Relaxed structures from a DFT study of H at the Σ5 (210)[001] symmetric tilt grain boundary in bcc Mo

They can include metastable forms and reference structures, such as a clean host or a free molecule. Learned potentials proposed many of the starting structures, and made any amorphous part.

A slab (1 H and 146 Mo atoms), relaxed in r2SCAN with the first 21 atoms held:
147
Lattice="12.6031 0 0 0 7.0453 0 0 0 38.36" pbc="T T F"
Mo 2.376 6.385 17.696
Mo 5.518 6.445 17.735
Mo 8.611 6.407 17.716
Mo 11.773 6.369 17.674
Mo 0.765 4.234 18.107
Mo 3.894 4.19 18.112
Mo 7.087 4.167 18.13
Mo 10.257 4.192 18.113
Mo 11.947 1.785 18.876
Mo 1.913 1.766 19.008
Mo 9.458 1.677 19.153
Mo 4.397 1.759 19.28
Mo 6.964 1.787 19.431
Mo 2.398 4.194 20.187
Mo 5.528 4.236 20.19
Mo 8.638 4.195 20.188
Mo 11.805 4.174 20.171
Mo 0.776 6.447 20.563
Mo 3.915 6.391 20.597
Mo 7.118 6.372 20.633
Mo 10.282 6.41 20.575
Mo 5.48 4.862 6.5
Mo 8.65 4.86 6.497
Mo 0.767 2.691 7.138
Mo 3.971 2.864 7.112
Mo 7.066 2.869 7.06
Mo 10.161 2.867 7.109
Mo 2.328 0.791 7.702
Mo 5.485 0.786 7.721
Mo 8.649 0.785 7.716
Mo 11.808 0.792 7.699
Mo 7.066 5.637 8.32
Mo 3.932 5.656 8.335
Mo 10.202 5.658 8.33
Mo 0.766 5.749 8.42
Mo 2.34 3.552 9.048
Mo 11.795 3.553 9.044
Mo 5.493 3.53 9.12
Mo 8.641 3.529 9.116
Mo 0.767 1.427 9.794
Mo 3.903 1.415 9.777
Mo 7.066 1.397 9.782
Mo 10.231 1.416 9.771
Mo 2.33 6.348 10.459
Mo 5.478 6.349 10.503
Mo 8.655 6.349 10.497
Mo 11.805 6.349 10.455
Mo 0.767 4.239 11.176
Mo 3.911 4.247 11.189
Mo 7.066 4.25 11.216
Mo 10.223 4.248 11.18
Mo 2.346 2.128 11.891
Mo 5.496 2.128 11.915
Mo 8.636 2.127 11.91
Mo 11.791 2.127 11.885
Mo 0.769 0.017 12.575
Mo 3.925 0.02 12.603
Mo 7.065 0.026 12.628
Mo 10.208 0.019 12.59
Mo 2.346 4.963 13.305
Mo 5.495 4.953 13.329
Mo 8.637 4.954 13.322
Mo 11.792 4.963 13.295
Mo 7.066 2.849 14.026
Mo 0.767 2.856 13.96
Mo 3.92 2.854 13.998
Mo 10.214 2.856 13.978
Mo 2.35 0.712 14.714
Mo 5.495 0.71 14.736
Mo 8.632 0.707 14.724
Mo 11.792 0.712 14.699
Mo 0.768 5.675 15.411
Mo 3.923 5.681 15.441
Mo 10.214 5.675 15.427
Mo 7.065 5.685 15.47
Mo 5.485 3.544 16.111
Mo 8.659 3.546 16.103
Mo 2.324 3.554 16.085
Mo 11.807 3.55 16.071
Mo 0.764 1.406 16.666
Mo 10.239 1.411 16.7
Mo 3.874 1.421 16.77
Mo 7.082 1.432 16.865
Mo 11.808 1.435 21.444
Mo 2.418 1.422 21.523
Mo 5.529 1.408 21.632
Mo 8.656 1.413 21.605
Mo 0.803 3.541 22.18
Mo 7.088 3.548 22.226
Mo 3.968 3.555 22.212
Mo 10.235 3.55 22.195
Mo 11.83 5.686 22.836
Mo 2.369 5.681 22.858
Mo 5.522 5.675 22.887
Mo 8.681 5.677 22.876
Mo 0.796 0.709 23.565
Mo 3.94 0.71 23.581
Mo 7.103 0.712 23.603
Mo 10.264 0.708 23.569
Mo 2.37 2.853 24.297
Mo 5.524 2.861 24.34
Mo 8.681 2.857 24.327
Mo 11.829 2.852 24.28
Mo 0.796 4.945 24.96
Mo 3.943 4.962 24.991
Mo 7.102 4.96 24.991
Mo 10.259 4.956 24.981
Mo 2.365 0.027 25.694
Mo 5.523 0.025 25.72
Mo 8.685 0.023 25.713
Mo 11.833 0.027 25.682
Mo 0.799 2.133 26.389
Mo 3.943 2.121 26.4
Mo 7.103 2.129 26.416
Mo 10.259 2.122 26.397
Mo 2.372 4.251 27.099
Mo 5.531 4.251 27.124
Mo 8.675 4.25 27.118
Mo 11.828 4.25 27.094
Mo 0.798 6.345 27.773
Mo 3.959 6.348 27.826
Mo 7.103 6.341 27.82
Mo 10.243 6.348 27.822
Mo 2.377 1.402 28.534
Mo 5.536 1.421 28.535
Mo 8.666 1.418 28.528
Mo 11.825 1.401 28.53
Mo 0.802 3.526 29.187
Mo 3.953 3.522 29.196
Mo 10.248 3.517 29.199
Mo 7.1 3.565 29.246
Mo 11.821 5.639 29.96
Mo 2.38 5.656 29.968
Mo 5.53 5.697 29.954
Mo 8.673 5.695 29.95
Mo 0.799 0.729 30.591
Mo 3.962 0.796 30.603
Mo 7.109 0.756 30.565
Mo 10.235 0.768 30.623
Mo 5.472 2.874 31.189
Mo 8.738 2.891 31.185
Mo 2.349 2.901 31.265
Mo 11.851 2.897 31.282
H 11.822 1.061 31.845
Mo 3.916 4.886 31.805
Mo 10.277 4.891 31.811
Mo 0.805 4.785 31.864

A slab (1 H and 145 Mo atoms), relaxed in r2SCAN with the first 21 atoms held:
146
Lattice="12.6031 0 0 0 7.0453 0 0 0 38.36" pbc="T T F"
Mo 2.376 6.385 17.696
Mo 5.518 6.445 17.735
Mo 8.611 6.407 17.716
Mo 11.773 6.369 17.674
Mo 0.765 4.234 18.107
Mo 3.894 4.19 18.112
Mo 7.087 4.167 18.13
Mo 10.257 4.192 18.113
Mo 11.947 1.785 18.876
Mo 1.913 1.766 19.008
Mo 9.458 1.677 19.153
Mo 4.397 1.759 19.28
Mo 6.964 1.787 19.431
Mo 2.398 4.194 20.187
Mo 5.528 4.236 20.19
Mo 8.638 4.195 20.188
Mo 11.805 4.174 20.171
Mo 0.776 6.447 20.563
Mo 3.915 6.391 20.597
Mo 7.118 6.372 20.633
Mo 10.282 6.41 20.575
Mo 5.482 4.866 6.5
Mo 8.651 4.864 6.497
Mo 0.768 2.695 7.139
Mo 3.972 2.868 7.113
Mo 7.068 2.872 7.06
Mo 10.162 2.87 7.109
Mo 2.329 0.794 7.702
Mo 5.486 0.789 7.721
Mo 8.65 0.788 7.716
Mo 11.81 0.795 7.699
Mo 7.067 5.64 8.32
Mo 3.934 5.659 8.335
Mo 10.203 5.661 8.33
Mo 0.768 5.752 8.42
Mo 2.341 3.554 9.048
Mo 11.796 3.556 9.044
Mo 5.494 3.532 9.12
Mo 8.642 3.531 9.116
Mo 0.768 1.429 9.794
Mo 3.904 1.418 9.778
Mo 7.067 1.4 9.782
Mo 10.232 1.418 9.771
Mo 2.332 6.351 10.459
Mo 5.479 6.351 10.503
Mo 8.656 6.351 10.497
Mo 11.806 6.351 10.455
Mo 0.767 4.242 11.176
Mo 3.912 4.249 11.189
Mo 7.067 4.252 11.216
Mo 10.225 4.25 11.18
Mo 2.347 2.13 11.891
Mo 5.497 2.13 11.915
Mo 8.637 2.129 11.91
Mo 11.792 2.129 11.886
Mo 0.77 0.018 12.575
Mo 3.926 0.022 12.603
Mo 7.066 0.027 12.628
Mo 10.209 0.021 12.59
Mo 2.347 4.965 13.306
Mo 5.496 4.955 13.329
Mo 8.637 4.956 13.322
Mo 11.793 4.965 13.296
Mo 0.768 2.857 13.96
Mo 3.921 2.856 13.999
Mo 7.067 2.851 14.026
Mo 10.214 2.857 13.978
Mo 2.351 0.713 14.714
Mo 5.496 0.711 14.736
Mo 8.633 0.708 14.724
Mo 11.792 0.713 14.699
Mo 0.769 5.675 15.411
Mo 3.923 5.681 15.441
Mo 10.214 5.675 15.427
Mo 7.066 5.685 15.47
Mo 5.486 3.545 16.111
Mo 8.659 3.547 16.102
Mo 2.324 3.555 16.085
Mo 11.808 3.55 16.071
Mo 0.764 1.406 16.666
Mo 10.239 1.411 16.7
Mo 3.874 1.421 16.77
Mo 7.081 1.432 16.865
Mo 11.808 1.435 21.44
Mo 2.417 1.425 21.523
Mo 5.527 1.41 21.632
Mo 8.655 1.414 21.604
Mo 0.803 3.547 22.186
Mo 3.967 3.558 22.211
Mo 7.087 3.553 22.229
Mo 10.234 3.55 22.199
Mo 11.827 5.688 22.832
Mo 2.366 5.684 22.857
Mo 5.522 5.679 22.888
Mo 8.678 5.678 22.874
Mo 0.794 0.714 23.56
Mo 3.938 0.717 23.582
Mo 7.101 0.716 23.602
Mo 10.26 0.71 23.576
Mo 2.368 2.859 24.298
Mo 5.522 2.862 24.338
Mo 8.678 2.862 24.326
Mo 11.826 2.855 24.273
Mo 0.793 4.958 24.967
Mo 3.943 4.968 24.988
Mo 7.1 4.968 25.006
Mo 10.255 4.959 24.98
Mo 2.363 0.026 25.692
Mo 5.519 0.024 25.723
Mo 8.684 0.025 25.712
Mo 11.827 0.031 25.672
Mo 0.792 2.132 26.382
Mo 3.943 2.135 26.404
Mo 7.1 2.133 26.416
Mo 10.254 2.131 26.391
Mo 5.521 4.248 27.123
Mo 2.377 4.253 27.105
Mo 8.667 4.256 27.129
Mo 11.822 4.254 27.085
Mo 10.233 6.35 27.809
Mo 0.81 6.354 27.794
Mo 3.953 6.354 27.828
Mo 7.083 6.353 27.841
Mo 2.386 1.42 28.516
Mo 5.518 1.427 28.509
Mo 8.659 1.417 28.53
Mo 11.825 1.403 28.518
Mo 0.797 3.536 29.177
Mo 10.251 3.53 29.182
Mo 3.95 3.564 29.246
Mo 7.099 3.548 29.25
Mo 5.512 5.713 29.902
Mo 11.826 5.639 29.976
Mo 2.357 5.663 29.956
Mo 8.687 5.657 30.019
Mo 0.811 0.793 30.578
Mo 3.964 0.812 30.586
Mo 7.072 0.807 30.596
Mo 10.241 0.807 30.582
Mo 5.515 2.724 31.162
Mo 8.739 2.84 31.202
Mo 2.318 2.869 31.18
Mo 11.831 2.872 31.242
H 7.057 6.012 31.152
Mo 10.266 4.844 31.806
Mo 0.813 4.886 31.792

A slab (145 Mo atoms), relaxed in r2SCAN with the first 21 atoms held:
145
Lattice="12.6031 0 0 0 7.0453 0 0 0 38.36" pbc="T T F"
Mo 2.376 6.385 17.697
Mo 5.518 6.445 17.735
Mo 8.611 6.407 17.716
Mo 11.773 6.369 17.674
Mo 0.765 4.234 18.107
Mo 3.894 4.19 18.112
Mo 7.087 4.167 18.13
Mo 10.257 4.192 18.113
Mo 11.947 1.785 18.876
Mo 1.913 1.766 19.008
Mo 9.458 1.677 19.154
Mo 4.397 1.759 19.28
Mo 6.964 1.787 19.431
Mo 2.398 4.194 20.187
Mo 5.528 4.236 20.19
Mo 8.638 4.196 20.187
Mo 11.805 4.175 20.171
Mo 0.776 6.447 20.563
Mo 3.916 6.391 20.597
Mo 7.118 6.372 20.633
Mo 10.282 6.41 20.575
Mo 5.48 4.864 6.5
Mo 8.649 4.862 6.497
Mo 0.767 2.694 7.139
Mo 3.971 2.866 7.113
Mo 7.066 2.871 7.06
Mo 10.161 2.869 7.109
Mo 2.328 0.793 7.702
Mo 5.485 0.788 7.721
Mo 8.649 0.787 7.716
Mo 11.808 0.795 7.699
Mo 7.066 5.64 8.32
Mo 3.932 5.658 8.335
Mo 10.202 5.66 8.33
Mo 0.766 5.751 8.42
Mo 2.34 3.554 9.048
Mo 11.795 3.555 9.044
Mo 5.492 3.531 9.12
Mo 8.641 3.531 9.116
Mo 0.766 1.429 9.794
Mo 3.903 1.417 9.778
Mo 7.066 1.399 9.782
Mo 10.231 1.418 9.771
Mo 2.33 6.35 10.459
Mo 5.478 6.351 10.503
Mo 8.655 6.351 10.497
Mo 11.805 6.351 10.455
Mo 0.766 4.241 11.176
Mo 3.911 4.249 11.189
Mo 10.223 4.25 11.18
Mo 7.066 4.251 11.216
Mo 2.346 2.129 11.891
Mo 5.496 2.129 11.915
Mo 8.636 2.128 11.91
Mo 11.791 2.128 11.886
Mo 0.769 0.018 12.575
Mo 3.925 0.022 12.603
Mo 7.065 0.027 12.628
Mo 10.208 0.021 12.59
Mo 2.346 4.965 13.306
Mo 5.495 4.955 13.329
Mo 8.636 4.956 13.322
Mo 11.792 4.965 13.296
Mo 0.767 2.857 13.96
Mo 3.92 2.856 13.999
Mo 7.066 2.851 14.026
Mo 10.214 2.857 13.978
Mo 2.35 0.713 14.714
Mo 5.495 0.711 14.736
Mo 8.632 0.708 14.724
Mo 11.791 0.713 14.699
Mo 0.768 5.675 15.411
Mo 3.923 5.681 15.441
Mo 10.214 5.675 15.427
Mo 7.065 5.685 15.47
Mo 5.485 3.545 16.111
Mo 8.659 3.547 16.102
Mo 2.324 3.555 16.085
Mo 11.807 3.551 16.071
Mo 0.764 1.406 16.666
Mo 10.238 1.411 16.7
Mo 3.874 1.421 16.77
Mo 7.081 1.432 16.865
Mo 11.808 1.435 21.439
Mo 2.416 1.425 21.523
Mo 5.526 1.41 21.632
Mo 8.654 1.414 21.603
Mo 0.803 3.547 22.187
Mo 3.965 3.558 22.212
Mo 7.085 3.553 22.229
Mo 10.232 3.55 22.198
Mo 11.826 5.688 22.831
Mo 2.365 5.684 22.857
Mo 5.519 5.678 22.888
Mo 8.677 5.678 22.873
Mo 0.792 0.714 23.562
Mo 3.936 0.716 23.583
Mo 7.098 0.716 23.602
Mo 10.258 0.711 23.574
Mo 2.366 2.858 24.298
Mo 5.519 2.86 24.338
Mo 8.676 2.86 24.322
Mo 11.824 2.854 24.273
Mo 0.79 4.957 24.969
Mo 3.939 4.967 24.993
Mo 7.096 4.967 25.004
Mo 10.252 4.959 24.978
Mo 2.36 0.025 25.694
Mo 5.515 0.021 25.724
Mo 8.68 0.024 25.71
Mo 11.824 0.03 25.671
Mo 0.788 2.132 26.384
Mo 3.938 2.132 26.407
Mo 7.096 2.131 26.414
Mo 10.252 2.131 26.389
Mo 5.517 4.244 27.122
Mo 2.373 4.251 27.109
Mo 8.664 4.252 27.12
Mo 11.821 4.254 27.084
Mo 0.806 6.353 27.795
Mo 3.953 6.353 27.839
Mo 7.081 6.354 27.844
Mo 10.232 6.353 27.802
Mo 2.38 1.42 28.521
Mo 5.517 1.431 28.504
Mo 8.655 1.42 28.529
Mo 11.82 1.401 28.517
Mo 0.79 3.534 29.179
Mo 10.245 3.533 29.183
Mo 3.943 3.556 29.25
Mo 7.091 3.558 29.255
Mo 5.516 5.753 29.879
Mo 11.82 5.642 29.979
Mo 2.351 5.66 29.964
Mo 8.684 5.663 29.969
Mo 0.798 0.79 30.577
Mo 3.954 0.796 30.596
Mo 7.077 0.798 30.6
Mo 10.237 0.79 30.583
Mo 5.515 2.697 31.159
Mo 2.311 2.869 31.186
Mo 8.725 2.872 31.19
Mo 11.819 2.874 31.239
Mo 0.803 4.867 31.798
Mo 10.236 4.865 31.802
